Relaxed structures from a DFT study of interstitial H near the interface of amorphous Al2O3 on amorphous InGaZnO4

They can include metastable forms and reference structures, such as a clean host or a free molecule. Learned potentials proposed many of the starting structures, and made any amorphous part.

A periodic cell (Al52Ga20HIn20O158Zn20, net moment 1 μB), relaxed in r2SCAN:
271
Lattice="11 0 0 0 11 0 0 0 25.6374" pbc="T T T"
O 7.569 9.483 0.203
O 0.264 9.912 0.227
Ga 8.277 3.76 0.317
In 2.552 3.948 0.505
O 5.676 7.183 0.625
Zn 6.955 0.255 0.7
Zn 3.535 0.538 0.685
Ga 5.676 5.301 1.071
O 8.948 5.342 1.075
In 3.555 7.517 1.089
O 1.373 7.72 1.124
In 9.401 9.085 1.054
O 5.838 3.228 1.163
In 10.936 6.14 1.171
O 3.822 5.389 1.303
O 3.072 2.197 1.643
O 9.068 2.67 1.601
O 3.324 9.814 1.599
O 0.386 0.963 1.735
Zn 10.975 2.889 1.652
Zn 1.446 9.64 1.844
O 0.926 4.474 2.166
O 5.809 0.289 2.343
O 8.771 10.611 2.438
O 9.639 7.543 2.528
Ga 5.779 2.121 2.566
O 6.384 5.559 2.844
Zn 8.434 5.821 2.947
Ga 10.347 0.297 3.088
O 4.282 7.702 3.088
Ga 2.836 2.026 3.446
Zn 8.847 2.882 3.512
O 0.384 9.728 3.496
In 4.249 9.882 3.503
O 1.045 6.718 3.697
O 7.145 2.103 3.813
O 4.586 2.694 3.885
Zn 4.984 4.704 3.969
Ga 1.322 4.877 3.972
Ga 10.722 7.976 3.977
In 7.364 10.925 4.126
O 2.894 0.37 4.193
O 9.373 4.564 4.231
O 1.602 3.012 4.33
Zn 2.864 7.122 4.287
In 6.026 7.328 4.287
O 10.085 1.471 4.476
O 6.011 9.395 4.463
O 3.199 5.191 4.56
O 7.933 6.899 4.973
O 2.945 8.837 5.141
Zn 1.573 10.181 5.055
Ga 5.75 2.442 5.484
O 6.189 4.255 5.511
O 8.761 10.059 5.458
Zn 0.14 2.944 5.648
O 10.659 8.134 5.779
O 6.619 0.912 5.946
O 0.857 4.919 5.913
In 8.303 4.997 5.948
O 5.055 6.832 6.121
In 2.814 4.092 6.398
In 9.761 0.542 6.476
O 4.177 2.373 6.575
In 8.649 8.24 6.567
Zn 0.29 6.549 6.755
O 0.812 10.755 6.751
In 3.877 8.297 6.947
Zn 2.792 0.942 7.039
O 9.751 2.641 7.022
O 1.536 2.53 7.149
Zn 5.676 5.402 7.343
O 4.176 10.406 7.307
O 9.392 6.328 7.383
O 1.738 7.69 7.645
In 6.375 10.837 7.674
O 7.439 4.432 7.78
O 7.051 8.831 7.814
Ga 0.809 9.305 7.926
O 4.029 4.537 8.063
O 8.46 0.426 8.164
In 8.114 2.568 8.493
Ga 4.436 2.723 8.533
O 6.096 1.883 8.633
In 0.279 3.102 8.736
O 10.14 9.08 8.723
Zn 8.504 5.567 9.007
O 3.34 1.203 9.075
O 4.202 8.332 9.06
Ga 3.878 10.237 9.209
O 5.99 6.126 9.25
O 1.969 9.811 9.351
O 9.483 3.883 9.605
Zn 2.275 7.622 9.605
O 10.921 1.249 9.662
In 6.33 8.162 9.669
O 5.669 10.411 9.878
Zn 1.652 0.601 10.026
O 1.708 3.928 10.008
In 9.379 10.94 10.031
Ga 10.005 7.919 10.221
Ga 4.731 5.287 10.272
O 8.35 7.045 10.304
O 4.585 3.421 10.383
Zn 6.139 1.328 10.539
O 0.535 6.973 10.465
O 8.088 1.569 10.588
O 3.237 6.377 10.756
Ga 2.917 3.04 11.156
O 9.721 9.379 11.39
In 9.344 2.917 11.56
In 1.255 5.347 11.623
O 2.295 1.395 11.655
O 3.39 9.311 11.799
O 5.474 5.893 12.005
Zn 7.566 6.197 11.993
Ga 4.241 7.474 11.967
O 5.912 8.448 11.964
O 5.283 1.193 12.228
Zn 5.04 10.299 12.224
O 0.07 3.65 12.3
O 8.162 4.423 12.438
O 10.186 1.053 12.615
O 2.839 4.193 12.576
Ga 1.021 1.285 12.924
Ga 9.773 8.967 13.19
O 8.316 7.728 13.311
Ga 2.302 9.105 13.291
Zn 4.406 4.848 13.38
O 3.257 7.339 13.499
O 0.536 8.314 13.48
Ga 5.928 1.974 13.7
O 0.569 5.631 13.661
Ga 6.672 8.407 13.761
O 1.557 10.766 13.861
O 5.905 3.778 13.987
O 7.764 2.055 14.146
Al 0.094 3.999 14.089
Al 7.775 3.975 14.101
O 6.176 10.144 14.061
O 0.835 2.371 14.385
In 9.682 1.129 14.657
Al 0.644 7.001 14.675
O 9.484 9.998 14.713
O 9.465 3.774 14.858
O 7.469 5.531 15.044
O 3.146 9.236 15.095
O 5.729 7.573 15.237
O 5.16 1.406 15.341
O 4.121 5.665 15.319
Al 3.65 7.492 15.311
H 7.583 1.27 15.582
Al 1.962 10.438 15.594
Al 5.935 10.853 15.629
O 10.219 7.246 15.67
O 3.044 3.378 15.812
Al 5.818 5.662 15.806
O 1.984 6.773 15.754
O 0.677 4.243 16.042
Al 8.643 6.489 16.029
Al 1.413 2.501 16.108
Al 2.457 5.042 16.068
O 7.561 0.478 16.205
Al 9.851 8.972 16.182
O 2.243 0.972 16.323
Al 4.557 2.74 16.417
O 8.168 8.241 16.372
O 0.523 9.657 16.355
O 10.522 1.854 16.536
Al 9.802 3.57 16.683
O 5.729 4.065 16.753
O 5.502 9.7 16.835
Al 6.496 8.172 16.944
O 8.924 5.142 17.188
O 8.051 2.814 17.278
O 3.95 7.627 17.307
O 6.633 6.343 17.373
Al 7.254 4.351 17.618
O 2.755 10.158 17.746
O 2.511 5.181 17.848
Al 7.819 1.19 17.863
O 4.284 1.92 17.944
Al 4.178 9.255 17.901
O 1.535 2.567 18.062
Al 1.023 9.58 18.064
Al 2.629 1.03 18.162
Al 2.715 6.844 18.34
O 10.15 9.082 18.45
O 10.31 3.502 18.498
Al 10.863 1.768 18.623
O 1.361 7.938 18.553
O 6.442 0.495 18.683
O 9.284 0.774 18.727
Al 1.149 4.286 18.655
O 6.721 8.467 18.722
O 0.844 0.19 18.817
O 0.111 5.733 18.87
Al 9.446 5.038 19.212
Al 7.191 6.762 19.167
Al 10.688 7.421 19.25
O 7.459 4.736 19.335
O 8.934 6.83 19.324
Al 5.081 1.49 19.506
Al 9.459 10.26 19.631
O 4.538 9.312 19.667
Al 6.356 9.929 19.827
O 3.311 0.873 19.911
O 3.434 6.72 19.957
O 0.418 1.904 20.431
O 1.854 4.226 20.352
O 5.926 6.363 20.354
O 5.984 2.778 20.453
O 7.982 10.147 20.509
Al 0.957 0.188 20.707
Al 6.135 4.601 20.799
Al 4.828 7.733 20.772
O 2.042 9.742 20.835
O 5.54 0.328 20.904
O 9.759 4.7 20.937
O 0.096 7.469 20.978
Al 3.732 10.443 20.976
Al 2.929 5.454 21.072
O 10.434 10.336 21.054
Al 1.263 2.979 21.483
O 6.2 8.751 21.463
O 4.357 4.542 21.627
Al 6.586 1.639 21.836
Al 0.037 5.779 21.813
Al 1.644 8.166 21.772
O 3.594 8.256 22.012
O 8.252 2.329 22.25
O 1.805 6.274 22.158
Al 7.578 9.602 22.151
O 7.175 4.845 22.297
Al 8.861 4.19 22.394
O 0.98 0.465 22.515
O 2.666 2.448 22.499
O 0.41 3.969 22.637
O 3.84 10.922 22.774
Al 4.119 3.354 22.924
Al 10.591 10.235 22.863
O 6.966 0.088 23.007
O 9.054 9.072 22.986
O 5.589 2.386 23.126
O 9.761 5.942 23.076
Al 2.442 0.849 23.312
O 0.753 8.854 23.265
O 5.008 6.435 23.54
Al 4.13 7.904 23.641
Al 6.561 5.758 23.702
Al 9.262 7.458 23.769
Al 5.329 10.827 23.756
Al 8.701 1.73 23.879
O 9.988 0.529 24.173
O 9.297 3.545 24.198
O 7.558 7.168 24.18
O 5.347 9.117 24.243
Al 0.084 3.934 24.338
O 4.039 3.471 24.685
O 2.813 8.043 24.763
O 2.128 0.534 24.969
Al 5.697 2.64 25.024
Al 1.03 8.393 25.012
O 6.674 4.607 25.082
O 5.181 0.81 25.234
O 7.489 1.95 25.175
O 0.979 5.155 25.204
O 10.255 7.661 25.221
Al 6.549 8.227 25.201
O 0.563 2.574 25.343
Al 0.424 0.743 25.511

A periodic cell (Al52Ga20HIn20O158Zn20, charge -1), relaxed in r2SCAN:
271
Lattice="11 0 0 0 11 0 0 0 25.6374" pbc="T T T"
O 7.592 9.471 0.228
O 0.288 9.902 0.248
Ga 8.316 3.744 0.337
In 2.587 3.955 0.512
Zn 6.923 0.225 0.673
Zn 3.542 0.53 0.685
O 5.749 7.2 0.724
Ga 5.717 5.304 1.093
O 8.999 5.318 1.11
In 10.966 6.129 1.146
In 3.6 7.514 1.101
O 1.399 7.704 1.136
In 9.425 9.078 1.07
O 5.866 3.203 1.194
O 3.863 5.389 1.338
O 3.084 2.193 1.641
O 9.095 2.653 1.631
Zn 0.003 2.876 1.639
O 3.363 9.796 1.601
O 0.411 0.953 1.746
Zn 1.486 9.625 1.837
O 0.948 4.464 2.17
O 5.835 0.267 2.349
O 9.677 7.524 2.543
O 8.835 10.553 2.533
Ga 5.843 2.089 2.59
O 6.433 5.542 2.881
Zn 8.483 5.797 2.964
Ga 10.407 0.291 3.127
O 4.344 7.701 3.107
Ga 2.884 2.021 3.441
Zn 8.89 2.847 3.542
O 0.444 9.713 3.501
In 4.33 9.881 3.484
O 1.119 6.715 3.705
O 7.195 2.052 3.846
O 4.636 2.672 3.895
Zn 5.032 4.684 3.99
Ga 1.372 4.87 3.959
Ga 10.784 7.959 3.966
O 2.952 0.356 4.154
In 7.458 10.913 4.217
O 1.658 3 4.347
O 9.373 4.538 4.265
Zn 2.933 7.116 4.311
In 6.091 7.328 4.298
O 10.126 1.444 4.531
O 6.082 9.395 4.471
O 3.241 5.177 4.555
O 7.975 6.911 5.035
Zn 1.647 10.18 5.022
O 3.019 8.844 5.138
Ga 5.753 2.41 5.522
O 6.215 4.216 5.539
Zn 0.131 2.924 5.642
O 8.815 10.095 5.616
O 10.71 8.114 5.759
O 0.864 4.896 5.875
O 6.659 0.912 6.008
In 8.311 4.995 5.975
O 5.087 6.822 6.112
In 2.804 4.043 6.36
O 4.154 2.329 6.565
In 9.823 0.538 6.675
Zn 0.338 6.527 6.729
In 8.741 8.245 6.667
O 0.895 10.754 6.718
In 3.962 8.322 6.943
O 9.724 2.645 7.042
Zn 2.76 0.924 7.071
O 1.503 2.526 7.152
O 4.203 10.42 7.312
Zn 5.668 5.407 7.377
O 9.459 6.272 7.381
O 1.824 7.661 7.575
O 7.442 4.471 7.813
O 7.037 8.819 7.811
Ga 0.858 9.258 7.833
In 6.427 10.853 7.751
O 4.005 4.525 7.998
O 8.474 0.435 8.345
In 8.088 2.596 8.531
Ga 4.403 2.74 8.524
O 10.152 8.946 8.46
O 6.073 1.927 8.633
In 0.278 3.095 8.777
Zn 8.56 5.563 9.027
O 3.326 1.199 9.086
O 4.225 8.362 9.063
Ga 3.893 10.256 9.209
O 5.927 6.136 9.263
O 1.968 9.772 9.301
O 10.955 1.123 9.418
O 9.485 3.872 9.622
Zn 2.272 7.639 9.555
In 6.322 8.174 9.674
O 5.678 10.473 9.866
Zn 1.642 0.535 10.039
O 1.742 3.939 9.962
Ga 10.001 7.973 10.053
O 8.335 7.127 10.196
Ga 4.707 5.308 10.34
O 0.5 6.988 10.348
In 9.381 0.211 10.362
O 4.554 3.435 10.361
Zn 6.032 1.422 10.574
O 7.976 1.736 10.642
O 3.203 6.437 10.742
Ga 2.887 3.021 11.171
O 9.8 9.409 11.261
O 2.171 1.406 11.633
In 1.271 5.401 11.55
In 9.205 3.057 11.696
O 3.367 9.399 11.819
O 5.889 8.521 11.912
O 5.428 5.978 11.999
Zn 7.509 6.384 11.956
Ga 4.216 7.557 11.954
O 0.042 3.725 12.177
O 5.171 1.303 12.266
O 8.078 4.64 12.343
Zn 4.997 10.39 12.315
O 10.107 1.085 12.518
O 2.873 4.257 12.502
Ga 0.925 1.282 12.967
Ga 9.802 8.95 13.067
O 8.278 7.837 13.156
Ga 2.272 9.139 13.319
Zn 4.364 4.948 13.415
O 0.528 8.299 13.437
O 3.256 7.388 13.487
O 0.677 5.67 13.59
Ga 5.911 2.109 13.715
O 7.786 2.251 13.707
Ga 6.661 8.486 13.745
O 1.482 10.784 13.884
O 5.894 3.912 13.993
Al 0.162 4.045 13.964
Al 7.779 4.144 14.021
O 6.239 10.258 13.99
O 1.064 2.539 14.25
O 9.489 10.001 14.53
O 9.519 3.938 14.64
In 9.251 1.112 14.708
Al 0.618 6.992 14.673
O 7.463 5.665 14.943
O 5.681 7.66 15.134
O 3.056 9.263 15.103
O 4.13 5.707 15.33
Al 3.661 7.541 15.305
O 5.269 1.486 15.388
O 10.136 7.248 15.596
Al 1.881 10.47 15.634
Al 6.126 10.951 15.609
O 1.979 6.787 15.738
Al 5.854 5.632 15.795
O 3.07 3.38 15.921
Al 1.372 2.522 16.042
O 0.681 4.289 16.006
Al 9.796 9.003 15.997
O 7.761 0.394 16.144
Al 2.48 5.059 16.06
Al 8.521 6.538 16.107
O 10.483 1.923 16.257
H 8.149 3.042 16.349
O 8.137 8.363 16.311
O 2.182 1 16.372
O 0.431 9.663 16.36
Al 4.582 2.724 16.541
Al 9.847 3.667 16.477
O 5.755 4.094 16.747
O 5.454 9.753 16.687
Al 6.455 8.254 16.892
O 8.889 5.124 17.122
O 6.68 6.475 17.217
O 3.973 7.708 17.283
Al 7.341 3.933 17.601
Al 7.779 0.916 17.813
O 2.599 5.224 17.838
O 2.692 10.161 17.789
Al 4.196 9.364 17.863
O 4.237 1.838 18.082
O 1.374 2.631 18.073
Al 0.937 9.552 18.087
Al 2.513 1.042 18.247
O 6.938 2.367 18.226
Al 2.766 6.901 18.309
O 9.853 3.334 18.357
O 1.327 7.866 18.48
O 6.445 0.083 18.586
O 10.184 9.03 18.579
O 9.259 0.692 18.69
Al 10.728 1.807 18.706
Al 1.346 4.319 18.698
O 6.651 8.41 18.703
O 0.744 0.215 18.761
O 0.108 5.564 18.863
Al 7.17 6.686 19.039
Al 9.388 4.955 19.138
O 7.412 4.774 19.231
O 8.94 6.774 19.21
Al 10.681 7.337 19.212
Al 5.633 1.632 19.253
O 4.491 9.34 19.669
Al 9.482 10.232 19.669
Al 6.348 9.828 19.835
O 3.428 6.714 19.938
O 2.783 0.889 20.101
O 5.944 6.391 20.344
O 0.295 1.951 20.448
O 1.963 4.181 20.381
O 7.987 10.095 20.526
Al 1.064 0.22 20.647
O 6.034 2.864 20.585
Al 4.8 7.744 20.739
O 5.471 0.475 20.758
Al 6.181 4.652 20.801
O 9.712 4.689 20.903
O 0.09 7.402 20.945
O 2.048 9.644 20.856
Al 3.701 10.572 20.885
Al 2.96 5.476 21.11
O 10.481 10.386 21.061
Al 1.29 2.923 21.478
O 6.146 8.791 21.478
O 4.393 4.622 21.711
Al 0.011 5.74 21.775
Al 1.644 8.115 21.761
Al 6.544 1.672 21.867
O 3.593 8.072 22.051
O 1.765 6.219 22.167
Al 7.576 9.595 22.154
O 8.252 2.321 22.298
O 7.21 4.867 22.324
Al 8.876 4.154 22.379
O 1.022 0.491 22.499
O 2.683 2.489 22.577
O 0.368 3.915 22.605
O 3.864 10.904 22.734
Al 10.64 10.255 22.829
O 6.909 0.08 22.963
Al 4.146 3.395 22.96
O 9.061 9.081 22.993
O 9.787 5.927 23.084
O 5.597 2.405 23.191
Al 2.482 0.85 23.299
O 0.752 8.832 23.269
Al 6.619 5.741 23.747
Al 4.151 7.854 23.669
Al 5.315 10.786 23.746
O 5.057 6.404 23.756
Al 9.303 7.462 23.754
Al 8.737 1.734 23.906
O 10.023 0.527 24.187
O 9.321 3.533 24.242
O 7.607 7.163 24.208
Al 0.115 3.914 24.318
O 5.36 9.092 24.271
O 4.077 3.489 24.735
O 2.835 8.043 24.791
O 2.154 0.506 24.959
Al 1.05 8.388 25.01
Al 5.713 2.617 25.052
O 6.737 4.604 25.143
O 5.185 0.779 25.234
O 7.509 1.914 25.2
O 1.013 5.132 25.197
O 10.277 7.653 25.235
Al 6.572 8.202 25.218
O 0.595 2.563 25.349
Al 0.452 0.731 25.503

A periodic cell (Al52Ga20HIn20O158Zn20, charge -1), relaxed in r2SCAN:
271
Lattice="11 0 0 0 11 0 0 0 25.6374" pbc="T T T"
O 7.574 9.465 0.235
O 0.28 9.909 0.25
Ga 8.302 3.744 0.306
In 2.568 3.943 0.486
Zn 6.923 0.234 0.661
Zn 3.543 0.536 0.678
O 5.718 7.178 0.67
Ga 5.693 5.291 1.079
O 8.969 5.321 1.097
In 3.585 7.506 1.075
O 1.396 7.711 1.131
In 9.416 9.078 1.056
O 5.84 3.22 1.179
In 10.951 6.135 1.166
O 3.837 5.381 1.305
O 3.077 2.201 1.637
O 9.083 2.659 1.608
Zn 10.986 2.886 1.638
O 3.356 9.799 1.584
O 0.405 0.965 1.743
Zn 1.479 9.634 1.84
O 0.93 4.463 2.181
O 5.831 0.273 2.344
O 9.657 7.528 2.539
O 8.819 10.575 2.48
Ga 5.823 2.103 2.575
O 6.402 5.538 2.868
Zn 8.456 5.797 2.963
Ga 10.389 0.287 3.102
O 4.314 7.687 3.084
Ga 2.856 2.016 3.434
Zn 8.873 2.863 3.515
O 0.424 9.714 3.5
In 4.296 9.866 3.477
O 1.079 6.709 3.7
O 7.186 2.065 3.816
O 4.611 2.663 3.889
Zn 5.011 4.674 3.989
Ga 1.351 4.864 3.968
Ga 10.756 7.965 3.969
O 2.917 0.341 4.127
In 7.405 10.904 4.134
O 9.365 4.539 4.263
Zn 2.9 7.105 4.28
In 6.049 7.306 4.296
O 1.645 2.995 4.365
O 6.052 9.37 4.445
O 10.123 1.455 4.495
O 3.221 5.171 4.552
O 7.943 6.877 5.008
Zn 1.63 10.177 5.038
O 2.985 8.823 5.126
Ga 5.713 2.401 5.517
O 6.194 4.201 5.535
O 8.786 10.059 5.5
Zn 0.126 2.953 5.666
O 10.67 8.106 5.766
O 6.584 0.865 5.926
O 0.861 4.904 5.888
In 8.295 4.971 5.978
O 5.058 6.808 6.116
In 2.798 4.03 6.372
In 9.79 0.542 6.513
O 4.138 2.31 6.583
In 8.693 8.226 6.608
Zn 0.307 6.526 6.747
O 0.849 10.74 6.723
In 3.893 8.283 6.945
O 9.708 2.635 7.016
Zn 2.737 0.924 7.117
O 1.488 2.521 7.178
O 4.141 10.388 7.3
Zn 5.655 5.397 7.389
O 9.427 6.281 7.393
O 1.761 7.676 7.607
In 6.374 10.795 7.652
O 7.431 4.442 7.811
O 7.039 8.775 7.78
Ga 0.829 9.289 7.897
O 4 4.504 8
O 8.444 0.406 8.157
In 8.093 2.558 8.521
O 6.084 1.883 8.619
Ga 4.419 2.723 8.561
O 10.122 9.024 8.582
In 0.264 3.05 8.818
Zn 8.548 5.515 9.044
O 3.342 1.164 9.117
O 4.2 8.326 9.053
Ga 3.892 10.22 9.214
O 5.92 6.121 9.266
O 1.962 9.758 9.348
O 10.974 1.086 9.478
O 9.458 3.81 9.645
Zn 2.265 7.597 9.584
In 6.321 8.152 9.675
O 5.737 10.373 9.744
O 1.715 3.905 10.008
In 9.372 10.949 10.022
Zn 1.662 0.509 10.128
Ga 9.997 7.893 10.105
O 8.326 7.07 10.224
O 4.542 3.447 10.367
Ga 4.706 5.308 10.37
O 0.494 6.908 10.35
Zn 6.142 1.216 10.511
O 8.084 1.53 10.576
O 3.217 6.436 10.783
Ga 2.902 3.012 11.2
O 9.795 9.36 11.271
In 1.221 5.335 11.61
O 2.178 1.41 11.695
In 9.207 2.865 11.746
O 3.406 9.399 11.846
O 5.462 5.965 12.016
Zn 7.532 6.3 12.009
Ga 4.259 7.555 11.984
O 5.92 8.535 11.966
O 5.209 1.235 12.133
O 10.992 3.676 12.258
O 8.143 4.548 12.389
O 2.87 4.256 12.525
Zn 4.988 10.371 12.524
O 10.12 1.089 12.74
Ga 0.943 1.278 13.045
Ga 9.829 8.91 13.071
O 8.304 7.768 13.201
Ga 2.294 9.119 13.325
O 0.575 8.252 13.391
Zn 4.356 4.943 13.452
O 3.296 7.362 13.51
Ga 5.877 2.078 13.594
O 0.597 5.622 13.639
O 7.75 2.179 13.771
Ga 6.722 8.511 13.802
O 1.513 10.749 13.899
O 5.889 3.877 13.956
Al 7.758 4.059 14.05
Al 0.099 3.997 14.064
O 6.264 10.251 14.112
O 1.051 2.528 14.332
O 9.527 9.939 14.52
Al 0.662 6.984 14.664
In 9.304 1.068 14.786
O 9.461 3.79 14.814
O 7.486 5.591 15.022
O 5.021 1.394 15.076
O 3.09 9.236 15.111
O 5.741 7.642 15.217
Al 3.667 7.526 15.335
O 4.151 5.713 15.359
O 10.205 7.271 15.594
Al 1.925 10.449 15.644
Al 6.168 0.124 15.737
O 1.999 6.772 15.748
Al 5.853 5.688 15.833
O 3.127 3.394 15.9
Al 8.647 6.512 16.048
Al 9.794 9.029 16.024
Al 1.454 2.53 16.092
O 0.696 4.278 16.067
Al 2.501 5.04 16.108
O 7.957 0.168 16.204
O 2.241 0.985 16.332
O 8.18 8.262 16.338
Al 4.676 2.639 16.41
O 0.442 9.685 16.377
O 10.585 1.883 16.463
Al 9.85 3.578 16.648
O 5.786 4.078 16.738
H 6.247 1.542 16.844
O 5.525 9.816 16.795
Al 6.505 8.277 16.913
O 8.188 2.814 17.195
O 8.948 5.163 17.182
O 6.652 6.418 17.345
O 3.963 7.694 17.303
Al 7.319 4.274 17.59
Al 7.764 1.154 17.696
O 2.711 10.158 17.745
O 2.515 5.231 17.878
Al 4.201 9.347 17.858
O 4.247 1.902 17.975
O 1.532 2.586 18.076
Al 0.957 9.589 18.09
Al 2.604 1.052 18.172
Al 2.725 6.901 18.334
O 10.335 3.537 18.494
Al 10.837 1.789 18.601
O 1.351 7.952 18.57
O 10.173 9.111 18.599
O 9.252 0.84 18.726
Al 1.15 4.307 18.651
O 6.727 8.505 18.713
O 0.834 0.215 18.832
O 6.499 0.463 18.79
O 0.12 5.758 18.939
Al 7.187 6.786 19.11
Al 9.454 5.049 19.204
O 7.46 4.715 19.304
O 8.923 6.829 19.329
Al 10.671 7.455 19.291
Al 5.098 1.472 19.497
O 4.545 9.341 19.662
Al 9.444 10.35 19.651
Al 6.381 9.948 19.834
O 3.29 0.873 19.945
O 3.45 6.748 19.952
O 5.946 6.378 20.331
O 0.418 1.926 20.446
O 1.878 4.237 20.356
O 5.971 2.787 20.465
O 7.992 10.145 20.557
Al 0.96 0.215 20.711
Al 4.84 7.757 20.738
Al 6.156 4.613 20.762
O 9.747 4.706 20.946
O 2.032 9.748 20.867
O 5.524 0.339 20.963
O 0.075 7.484 21.028
Al 3.729 10.449 20.98
Al 2.944 5.474 21.055
O 10.42 10.402 21.09
Al 1.29 2.989 21.473
O 6.197 8.752 21.496
O 4.376 4.578 21.641
Al 6.583 1.648 21.818
Al 0.043 5.776 21.801
Al 1.644 8.168 21.775
O 3.609 8.246 22.012
O 1.815 6.28 22.152
Al 7.591 9.595 22.169
O 8.251 2.328 22.254
O 7.179 4.845 22.296
Al 8.86 4.171 22.385
O 0.987 0.481 22.542
O 2.686 2.457 22.513
O 0.428 3.968 22.635
O 3.834 10.904 22.803
Al 4.141 3.366 22.912
Al 10.603 10.243 22.866
O 7.004 0.095 23.049
O 9.065 9.068 23.019
O 5.605 2.388 23.139
O 9.793 5.923 23.107
Al 2.454 0.858 23.319
O 0.763 8.862 23.287
O 5.028 6.443 23.626
Al 4.148 7.915 23.634
Al 6.578 5.75 23.704
Al 5.342 10.828 23.741
Al 9.287 7.449 23.77
Al 8.676 1.691 23.869
O 9.987 0.523 24.202
O 9.3 3.527 24.206
O 7.585 7.151 24.198
Al 0.085 3.937 24.326
O 5.364 9.122 24.265
O 4.059 3.479 24.684
O 2.832 8.046 24.769
O 2.133 0.541 24.982
Al 5.708 2.644 25.024
Al 1.048 8.394 25.015
O 6.692 4.597 25.096
O 5.189 0.807 25.235
O 7.494 1.945 25.192
O 0.99 5.146 25.213
O 10.271 7.655 25.24
Al 6.561 8.208 25.203
O 0.572 2.58 25.346
Al 0.427 0.744 25.507
